Relaxed structures from a DFT study of Al on N's site in a stack of monoclinic HfO2(001) between TiN(111) electrodes

They can include metastable forms and reference structures, such as a clean host or a free molecule. Learned potentials proposed many of the starting structures, and made any amorphous part.

A periodic cell (AlHf72N59O144Ti80, net moment 0.4 μB), relaxed in r2SCAN:
356
Lattice="15.3412 0 0 0 10.3626 0 -0.6477 1.15 25.4566" pbc="T T T"
Ti 4.867 2.691 0.05
Ti 4.848 7.954 0.014
Ti 9.408 0.075 0.126
Ti 0.273 0.213 0.077
Ti 6.426 0.166 0.069
Ti 1.732 2.719 0.114
Ti 7.928 2.759 0.081
Ti 9.395 5.314 0.094
Ti 0.233 5.397 0.1
Ti 1.728 7.928 0.123
Ti 7.883 7.932 0.055
N 1.844 0.991 1.138
N 11.015 1.005 1.115
N 14.069 1.033 1.131
N 3.324 3.592 1.137
N 6.381 3.618 1.132
N 12.54 3.626 1.108
N 1.823 6.173 1.111
N 4.836 6.185 1.118
N 11.008 6.181 1.083
N 14.028 6.222 1.125
N 0.222 8.796 1.142
N 12.516 8.814 1.084
N 4.842 0.996 1.151
N 7.922 1.014 1.215
N 0.249 3.6 1.151
N 9.482 3.58 1.153
N 7.916 6.193 1.162
N 9.457 8.73 1.164
N 3.319 8.769 1.152
N 6.396 8.761 1.164
Ti 3.328 1.834 2.322
Ti 12.54 1.843 2.277
Ti 4.852 4.453 2.292
Ti 11.031 4.458 2.292
Ti 14.051 4.45 2.295
Ti 3.316 7.024 2.314
Ti 6.396 7.02 2.348
Ti 12.533 7.037 2.256
Ti 9.454 7.067 2.33
Ti 1.811 9.641 2.343
Ti 4.86 9.635 2.329
Ti 11 9.649 2.317
Ti 14.046 9.629 2.306
Ti 0.265 1.866 2.388
Ti 6.406 1.884 2.37
Ti 9.441 1.891 2.359
Ti 1.792 4.485 2.354
Ti 7.906 4.469 2.353
Ti 0.238 7.072 2.382
Ti 7.928 9.623 2.376
N 12.509 5.317 3.532
N 12.523 10.512 3.548
N 1.788 2.73 3.595
N 4.846 2.737 3.576
N 7.927 2.737 3.6
N 11.001 2.731 3.567
N 14.051 2.742 3.566
N 0.246 5.333 3.593
N 3.318 5.322 3.582
N 6.382 5.318 3.58
N 9.451 5.307 3.572
N 1.781 7.898 3.6
N 4.857 7.903 3.571
N 7.93 7.897 3.598
N 10.986 7.907 3.552
N 14.044 7.915 3.554
N 0.254 10.495 3.577
N 3.319 10.497 3.585
N 6.392 10.5 3.583
N 9.476 10.495 3.593
Ti 13.979 6.143 4.693
Ti 12.485 8.771 4.734
Ti 1.765 1.003 4.846
Ti 4.855 0.993 4.806
Ti 7.931 1.006 4.816
Ti 11.004 1.014 4.838
Ti 14.061 1.021 4.79
Ti 0.259 3.648 4.847
Ti 3.304 3.578 4.802
Ti 6.398 3.589 4.814
Ti 9.441 3.58 4.846
Ti 12.512 3.578 4.802
Ti 1.826 6.16 4.812
Ti 4.83 6.173 4.817
Ti 7.919 6.197 4.822
Ti 10.938 6.183 4.81
Ti 3.294 8.746 4.82
Ti 0.261 8.831 4.782
Ti 6.404 8.773 4.819
Ti 9.467 8.767 4.859
N 12.473 7.07 5.876
N 6.391 1.85 5.999
N 0.25 1.856 5.996
N 3.335 1.864 6.013
N 9.473 1.852 6.007
N 12.482 1.892 6.035
N 7.907 4.448 6.045
N 4.829 4.485 5.997
N 10.978 4.452 5.987
N 14.057 4.453 6.002
N 3.335 7.033 6.012
N 6.397 7.02 6.008
N 9.481 7.041 6.015
N 14.096 9.54 6.031
N 1.824 9.615 6.038
N 7.927 9.617 6.042
N 11.016 9.624 6.019
N 4.864 9.658 5.973
N 1.741 4.455 6.06
Ti 12.536 5.362 7.039
Al 14.001 7.806 7.017
Ti 12.637 10.474 7.037
Ti 1.777 2.691 7.148
Ti 14.078 2.659 7.067
Ti 4.893 2.775 7.062
Ti 6.392 5.276 7.126
Ti 9.455 5.337 7.124
Ti 4.909 7.942 7.055
Ti 0.296 10.461 7.123
Ti 3.411 10.502 7.134
Ti 6.424 10.469 7.112
Ti 9.46 10.502 7.109
Ti 7.913 2.667 7.188
Ti 10.973 2.788 7.222
Ti 3.295 5.307 7.165
Ti 7.947 7.838 7.188
Ti 1.889 7.902 7.244
Ti 0.117 5.295 7.314
Ti 11.096 7.92 7.259
O 3.319 3.454 8.386
O 3.484 8.733 8.364
O 6.323 8.733 8.421
O 7.914 0.851 8.538
O 13.836 0.98 8.505
O 0.432 3.532 8.542
O 6.227 3.507 8.484
O 7.938 6.062 8.552
O 0.731 9.127 8.554
O 13.604 5.184 8.718
O 11.221 2.653 9.238
Ti 13.033 6.956 9.321
O 11.318 8.026 9.401
Hf 4.134 6.967 9.624
Hf 4.297 1.833 9.657
Hf 9.458 1.847 9.679
Hf 9.539 7.051 9.691
Hf 0.266 7.501 9.717
Hf 15.03 2.044 9.842
Hf 2.133 4.524 9.829
Hf 2.294 9.762 9.834
Hf 12.154 4.264 9.886
Hf 7.255 4.535 9.945
Hf 12.341 9.822 9.899
Hf 7.29 9.679 9.951
O 5.624 0.495 10.314
O 5.551 5.686 10.308
O 10.586 5.467 10.362
O 0.507 5.63 10.394
O 10.598 10.682 10.37
O 0.646 0.476 10.513
O 13.846 8.5 10.717
O 8.721 3.333 10.936
O 13.761 3.315 10.872
O 8.775 8.506 10.949
O 3.54 3.349 10.97
O 3.614 8.52 11.012
O 3.241 0.78 11.228
O 8.285 0.762 11.242
O 13.491 0.789 11.218
O 3.133 5.902 11.223
O 13.268 5.945 11.22
O 8.276 5.956 11.238
O 0.988 3.276 11.401
O 1.065 8.549 11.541
O 6.297 3.556 11.598
O 6.346 8.752 11.62
O 11.449 3.619 11.873
O 11.584 8.933 11.891
Hf 4.725 4.806 12.133
Hf 14.859 4.837 12.07
Hf 9.832 4.814 12.221
Hf 4.75 9.978 12.164
Hf 9.868 9.99 12.219
Hf 14.954 9.97 12.15
Hf 2.424 2.242 12.546
Hf 7.572 2.241 12.575
Hf 12.709 2.224 12.595
Hf 2.46 7.411 12.582
Hf 7.579 7.418 12.586
Hf 12.685 7.421 12.593
O 11.035 1.104 12.945
O 10.994 6.312 12.926
O 0.878 0.933 13.021
O 5.971 1.022 12.961
O 0.848 6.126 12.96
O 5.956 6.206 12.952
O 4.02 3.336 13.522
O 14.273 3.333 13.503
O 14.274 8.493 13.511
O 9.138 3.321 13.572
O 4.042 8.521 13.557
O 9.154 8.504 13.578
O 3.586 0.694 13.805
O 8.691 0.683 13.822
O 13.82 0.663 13.827
O 13.804 5.845 13.8
O 3.586 5.881 13.804
O 8.678 5.862 13.832
O 1.625 3.038 14.301
O 6.748 3.021 14.349
O 1.639 8.195 14.333
O 6.763 8.19 14.367
O 11.975 2.88 14.504
O 11.972 8.051 14.519
Hf 0.019 1.772 14.78
Hf 5.129 1.79 14.773
Hf 10.256 1.78 14.8
Hf 0.013 6.946 14.762
Hf 5.137 6.971 14.784
Hf 10.249 6.962 14.811
Hf 2.9 4.39 15.183
Hf 8.016 4.381 15.211
Hf 13.15 4.376 15.21
Hf 2.904 9.576 15.199
Hf 8.023 9.57 15.213
Hf 13.147 9.553 15.223
O 11.428 5.456 15.506
O 11.434 10.64 15.513
O 1.266 5.581 15.571
O 6.373 5.574 15.58
O 1.267 10.76 15.587
O 6.372 10.753 15.573
O 4.458 3.273 16.143
O 9.586 3.27 16.177
O 14.711 3.265 16.156
O 4.464 8.45 16.159
O 9.591 8.449 16.191
O 14.716 8.441 16.165
O 4.01 5.915 16.432
O 9.115 5.922 16.434
O 14.236 5.926 16.426
O 4.01 11.098 16.42
O 9.117 11.101 16.415
O 14.241 11.103 16.435
O 2.111 3.64 17.001
O 7.202 3.608 17.001
O 2.122 8.827 17.03
O 7.22 8.798 17.023
O 12.415 3.731 17.129
O 12.416 8.913 17.135
Hf 0.463 4.823 17.405
Hf 5.566 4.803 17.404
Hf 10.689 4.808 17.406
Hf 0.459 9.996 17.418
Hf 5.564 9.98 17.4
Hf 10.68 9.979 17.401
Hf 3.328 2.219 17.813
Hf 8.455 2.217 17.817
Hf 13.593 2.221 17.835
Hf 3.331 7.396 17.83
Hf 8.462 7.397 17.841
Hf 13.588 7.404 17.85
O 11.859 1.137 18.09
O 11.853 6.337 18.099
O 6.825 0.992 18.222
O 1.672 1.065 18.172
O 1.68 6.233 18.19
O 6.823 6.182 18.23
O -0.192 3.343 18.778
O 4.892 3.325 18.767
O 10.012 3.316 18.775
O -0.191 8.52 18.812
O 4.897 8.504 18.778
O 10.016 8.509 18.805
O 9.552 5.847 19.035
O 4.446 11.046 19.03
O 9.531 11.016 19.003
O 4.451 5.865 19.066
O 14.677 5.864 19.053
O 14.674 11.032 19.061
O 2.545 2.947 19.646
O 7.627 2.982 19.604
O 2.546 8.112 19.673
O 7.643 8.146 19.655
O 12.878 2.817 19.758
O 12.859 8.022 19.783
Hf 11.15 1.723 19.986
Hf 6.016 1.763 20.019
Hf 6.031 6.934 20.044
Hf 11.137 6.928 20.023
Hf 0.885 1.785 20.056
Hf 0.877 6.968 20.074
Hf 3.727 4.384 20.431
Hf 8.905 4.356 20.433
Hf 14.023 4.378 20.442
Hf 3.734 9.57 20.416
Hf 8.879 9.587 20.442
Hf 14.028 9.56 20.481
O 12.308 5.448 20.658
O 12.312 10.604 20.695
O 2.098 5.556 20.814
O 2.107 10.732 20.78
O 7.288 5.587 20.951
O 7.248 10.766 20.964
O 10.544 3.287 21.316
O 0.207 3.229 21.42
O 5.292 3.228 21.372
O 5.315 8.419 21.375
O 10.454 8.455 21.401
O 0.196 8.398 21.485
O 9.949 11.063 21.544
O 4.873 11.057 21.634
O 4.911 5.836 21.711
O -0.271 5.859 21.708
O 9.95 5.875 21.65
O -0.267 11.044 21.692
O 8.096 3.464 22.159
O 2.934 3.664 22.241
O 7.995 8.709 22.288
O 2.991 8.882 22.27
O 13.267 3.84 22.366
O 13.275 9.063 22.496
Hf 6.43 4.59 22.613
Hf 1.269 4.749 22.721
Hf 11.522 4.767 22.674
Hf 1.314 9.943 22.74
Hf 6.318 9.856 22.65
Hf 11.451 9.924 22.69
Hf 14.043 2.042 22.857
Hf 4.026 2.139 22.94
Hf 9.665 2.293 22.932
Hf 4.099 7.321 22.927
Hf 14.079 7.257 22.912
Hf 9.394 7.446 22.929
O 12.112 1.466 23.094
O 12.171 6.613 23.155
O 2.253 1.258 23.331
O 2.469 6.276 23.319
O 5.664 3.11 24.063
O 7.348 5.622 24.148
O 5.713 8.299 24.086
O -0.121 3.066 24.19
O 4.515 10.788 24.23
O 7.244 10.778 24.232
O 10.118 10.921 24.224
O 8.704 2.95 24.532
Ti 11.93 1.304 25.231
Ti 11.911 6.489 25.249
Ti 2.645 6.403 25.331
Ti 2.673 1.198 25.355
Ti 10.376 3.882 25.405
Ti 13.441 3.919 25.447
Ti 5.765 6.508 25.444
Ti 10.328 9.09 25.397
Ti 13.429 9.122 25.399

A periodic cell (AlHf72N59O144Ti80, net moment 0.1 μB), relaxed in r2SCAN:
356
Lattice="15.3412 0 0 0 10.3626 0 -0.6477 1.15 25.4566" pbc="T T T"
Ti 4.872 2.694 0.049
Ti 4.855 7.95 0.011
Ti 9.406 0.07 0.124
Ti 0.272 0.207 0.075
Ti 6.432 0.163 0.068
Ti 1.734 2.719 0.114
Ti 7.937 2.757 0.082
Ti 9.399 5.31 0.094
Ti 0.23 5.404 0.116
Ti 1.735 7.929 0.119
Ti 7.881 7.925 0.051
N 1.854 0.993 1.13
N 4.847 0.993 1.148
N 11.016 1.001 1.114
N 14.071 1.034 1.126
N 0.256 3.603 1.147
N 3.329 3.592 1.137
N 6.387 3.614 1.132
N 12.543 3.623 1.11
N 1.824 6.177 1.106
N 4.837 6.184 1.12
N 11.013 6.177 1.084
N 14.033 6.219 1.127
N 0.225 8.794 1.138
N 3.325 8.771 1.15
N 12.519 8.811 1.083
N 7.927 1.01 1.215
N 9.486 3.577 1.155
N 7.923 6.188 1.163
N 9.46 8.727 1.164
N 6.403 8.758 1.161
Ti 3.341 1.836 2.321
Ti 12.542 1.839 2.281
Ti 11.032 4.449 2.291
Ti 14.049 4.447 2.302
Ti 4.86 4.454 2.292
Ti 3.321 7.029 2.324
Ti 6.401 7.02 2.346
Ti 12.539 7.032 2.263
Ti 9.454 7.064 2.329
Ti 4.869 9.63 2.321
Ti 14.047 9.631 2.328
Ti 1.815 9.656 2.339
Ti 11.012 9.652 2.317
Ti 0.276 1.863 2.381
Ti 6.414 1.878 2.369
Ti 9.444 1.886 2.362
Ti 1.8 4.484 2.352
Ti 7.911 4.466 2.358
Ti 0.234 7.079 2.393
Ti 7.932 9.619 2.379
N 12.517 5.325 3.536
N 12.525 10.505 3.542
N 1.798 2.726 3.588
N 4.854 2.733 3.575
N 7.932 2.731 3.603
N 11.004 2.722 3.568
N 14.059 2.743 3.56
N 0.255 5.335 3.59
N 3.332 5.322 3.579
N 6.385 5.312 3.58
N 9.456 5.298 3.578
N 1.79 7.898 3.593
N 4.867 7.9 3.571
N 7.93 7.889 3.599
N 10.976 7.9 3.552
N 14.044 7.93 3.563
N 0.252 10.488 3.58
N 3.333 10.495 3.579
N 6.399 10.494 3.583
N 9.479 10.487 3.597
Ti 14.068 1.05 4.728
Ti 14.006 6.155 4.705
Ti 12.454 8.722 4.693
Ti 0.332 8.784 4.736
Ti 1.76 0.994 4.837
Ti 4.865 0.984 4.801
Ti 7.94 0.999 4.826
Ti 11.016 1.006 4.833
Ti 0.264 3.632 4.834
Ti 3.311 3.579 4.801
Ti 6.399 3.58 4.817
Ti 12.511 3.595 4.793
Ti 1.838 6.143 4.808
Ti 4.844 6.163 4.813
Ti 7.916 6.186 4.822
Ti 10.931 6.184 4.81
Ti 3.302 8.748 4.823
Ti 6.412 8.766 4.823
Ti 9.453 3.566 4.852
Ti 9.475 8.748 4.867
N 12.487 7.063 5.914
N 6.399 1.84 6.002
N 9.485 1.843 6.01
N 0.277 1.855 5.989
N 3.349 1.861 6.011
N 12.503 1.87 6.033
N 7.913 4.436 6.049
N 10.982 4.439 5.991
N 1.748 4.457 6.049
N 4.834 4.482 5.999
N 14.064 4.458 5.988
N 3.335 7.032 6.025
N 6.396 7.013 6.011
N 9.476 7.019 6.018
N 1.843 9.631 6.022
N 7.934 9.606 6.049
N 11.016 9.615 6.023
N 4.869 9.652 5.973
Al 14.186 7.884 6.907
Ti 14.087 2.649 7.012
Ti 12.53 5.348 7.017
Ti 12.634 10.404 7.05
Ti 1.803 2.703 7.138
Ti 4.909 2.77 7.061
Ti 6.399 5.27 7.132
Ti 9.464 5.328 7.126
Ti 4.914 7.943 7.059
Ti 3.423 10.505 7.146
Ti 6.421 10.458 7.118
Ti 9.456 10.499 7.115
Ti 7.922 2.656 7.192
Ti 10.979 2.757 7.238
Ti 3.309 5.306 7.168
Ti 7.95 7.819 7.193
Ti 1.816 7.917 7.194
Ti 0.384 10.492 7.154
Ti 0.151 5.291 7.297
Ti 11.147 7.937 7.287
N 13.011 8.776 8.123
O 14.035 1.1 8.383
O 3.328 3.448 8.384
O 3.463 8.711 8.357
O 6.319 8.729 8.429
O 7.923 0.832 8.544
O 0.441 3.522 8.532
O 6.22 3.489 8.496
O 7.909 6.03 8.546
O 0.745 9.103 8.59
O 13.579 5.242 8.709
Ti 13.064 7.033 9.244
O 11.219 2.654 9.265
Hf 4.128 6.967 9.627
O 11.249 7.956 9.611
Hf 4.318 1.842 9.665
Hf 9.457 1.843 9.693
Hf 9.491 7.029 9.719
Hf 2.15 4.525 9.825
Hf 0.303 7.491 9.771
Hf 2.316 9.78 9.837
Hf 15.055 2.074 9.866
Hf 12.149 4.285 9.88
Hf 7.242 4.522 9.957
Hf 7.288 9.672 9.967
Hf 12.306 9.741 9.959
O 5.627 0.489 10.318
O 10.512 5.391 10.32
O 5.544 5.683 10.314
O 0.505 5.605 10.388
O 10.543 10.637 10.36
O 0.658 0.491 10.514
O 13.879 8.481 10.79
O 13.761 3.325 10.866
O 8.709 3.32 10.954
O 3.54 3.351 10.972
O 3.62 8.524 11.014
O 8.755 8.495 10.985
O 3.252 0.788 11.234
O 13.489 0.795 11.161
O 3.132 5.902 11.233
O 13.25 5.954 11.194
O 8.263 0.76 11.255
O 8.248 5.948 11.251
O 0.988 3.278 11.41
O 6.283 3.548 11.606
O 1.086 8.579 11.569
O 6.336 8.75 11.632
O 11.473 3.659 11.894
O 11.635 9.023 11.974
Hf 4.72 4.808 12.143
Hf 14.843 4.844 12.066
Hf 14.945 9.967 12.144
Hf 9.829 4.812 12.221
Hf 4.75 9.979 12.174
Hf 9.854 9.998 12.233
Hf 2.422 2.241 12.552
Hf 7.568 2.242 12.584
Hf 12.704 2.223 12.583
Hf 2.465 7.414 12.591
Hf 7.574 7.419 12.602
Hf 12.693 7.424 12.577
O 11 1.154 12.916
O 0.835 6.141 12.948
O 10.965 6.358 12.88
O 0.871 0.939 13.019
O 5.965 1.024 12.97
O 5.949 6.207 12.962
O 4.015 3.337 13.529
O 14.269 3.336 13.496
O 14.283 8.497 13.527
O 9.134 3.327 13.58
O 4.042 8.524 13.565
O 9.15 8.511 13.594
O 3.58 0.695 13.812
O 8.686 0.686 13.829
O 13.806 0.663 13.802
O 13.792 5.849 13.783
O 3.579 5.882 13.811
O 8.676 5.865 13.836
O 1.621 3.034 14.309
O 1.646 8.184 14.35
O 6.744 3.025 14.357
O 6.758 8.192 14.379
O 11.987 2.862 14.509
O 11.988 8.023 14.532
Hf 0.011 1.771 14.772
Hf 5.125 1.792 14.779
Hf 10.255 1.787 14.8
Hf 0.007 6.951 14.759
Hf 5.132 6.971 14.793
Hf 10.25 6.969 14.805
Hf 2.895 4.39 15.187
Hf 8.015 4.386 15.215
Hf 13.147 4.376 15.203
Hf 13.143 9.548 15.214
Hf 2.9 9.578 15.206
Hf 8.021 9.573 15.222
O 11.413 5.438 15.482
O 11.42 10.624 15.489
O 1.257 5.576 15.564
O 6.37 5.577 15.586
O 1.258 10.758 15.584
O 6.368 10.755 15.58
O 4.455 3.274 16.149
O 9.584 3.27 16.18
O 14.709 3.266 16.152
O 9.59 8.447 16.195
O 14.716 8.441 16.17
O 4.461 8.452 16.167
O 9.117 0.741 16.417
O 14.232 0.742 16.422
O 4.006 5.916 16.436
O 9.115 5.924 16.435
O 14.227 5.928 16.417
O 4.006 11.1 16.424
O 2.109 3.646 17.008
O 7.202 3.611 17.007
O 2.122 8.836 17.041
O 7.22 8.801 17.03
O 12.415 3.738 17.125
O 12.418 8.921 17.134
Hf 0.457 4.825 17.401
Hf 5.564 4.804 17.408
Hf 10.687 4.809 17.401
Hf 0.453 9.999 17.416
Hf 5.562 9.982 17.405
Hf 10.679 9.979 17.396
Hf 3.325 2.221 17.816
Hf 8.454 2.218 17.819
Hf 13.591 2.224 17.828
Hf 3.328 7.398 17.834
Hf 8.463 7.397 17.843
Hf 13.586 7.407 17.846
O 11.853 1.145 18.079
O 11.848 6.343 18.088
O 6.823 0.995 18.225
O 1.665 1.071 18.169
O 1.674 6.238 18.186
O 6.822 6.184 18.233
O -0.194 3.344 18.776
O 4.891 3.326 18.771
O 10.012 3.32 18.774
O -0.192 8.522 18.813
O 4.896 8.506 18.783
O 10.016 8.513 18.805
O 9.552 5.848 19.036
O 14.672 5.865 19.048
O 4.443 11.047 19.031
O 9.531 11.018 19.002
O 4.449 5.867 19.068
O 14.668 11.033 19.054
O 7.628 2.982 19.608
O 2.545 2.945 19.65
O 2.546 8.109 19.679
O 7.645 8.146 19.659
O 12.877 2.818 19.753
O 12.857 8.022 19.778
Hf 11.15 1.724 19.982
Hf 6.015 1.765 20.02
Hf 6.031 6.936 20.045
Hf 11.136 6.93 20.019
Hf 0.882 1.787 20.053
Hf 0.874 6.968 20.072
Hf 3.727 4.386 20.433
Hf 8.906 4.357 20.433
Hf 14.021 4.378 20.439
Hf 3.732 9.571 20.417
Hf 8.879 9.589 20.441
Hf 14.026 9.56 20.478
O 12.307 5.449 20.653
O 12.31 10.603 20.689
O 2.096 5.555 20.813
O 2.102 10.73 20.777
O 7.29 5.588 20.954
O 7.247 10.767 20.965
O 10.547 3.287 21.314
O 0.207 3.231 21.419
O 5.293 3.23 21.376
O 5.316 8.422 21.377
O 10.453 8.454 21.4
O 0.196 8.399 21.486
O 9.948 11.064 21.544
O 4.871 11.06 21.633
O 4.913 5.838 21.711
O -0.272 5.86 21.706
O 9.952 5.877 21.651
O -0.27 11.046 21.689
O 8.1 3.466 22.162
O 2.936 3.665 22.243
O 7.994 8.712 22.29
O 2.992 8.886 22.274
O 13.267 3.841 22.363
O 13.275 9.061 22.492
Hf 6.432 4.591 22.614
Hf 6.316 9.86 22.65
Hf 1.27 4.749 22.719
Hf 11.523 4.771 22.671
Hf 1.313 9.948 22.738
Hf 11.451 9.922 22.688
Hf 14.042 2.043 22.856
Hf 4.03 2.141 22.941
Hf 9.672 2.293 22.931
Hf 4.103 7.325 22.926
Hf 14.086 7.259 22.913
Hf 9.39 7.448 22.927
O 12.109 1.468 23.089
O 12.18 6.611 23.156
O 2.256 1.261 23.33
O 2.474 6.276 23.32
O 5.669 3.11 24.065
O 7.355 5.62 24.149
O 5.719 8.297 24.086
O -0.124 3.064 24.194
O 4.52 10.787 24.228
O 7.249 10.775 24.232
O 10.121 10.921 24.224
O 8.713 2.946 24.535
Ti 11.935 1.298 25.224
Ti 11.907 6.492 25.246
Ti 2.654 6.4 25.325
Ti 2.678 1.197 25.352
Ti 10.383 3.882 25.407
Ti 13.444 3.92 25.448
Ti 5.771 6.507 25.443
Ti 10.327 9.087 25.392
Ti 13.421 9.134 25.398
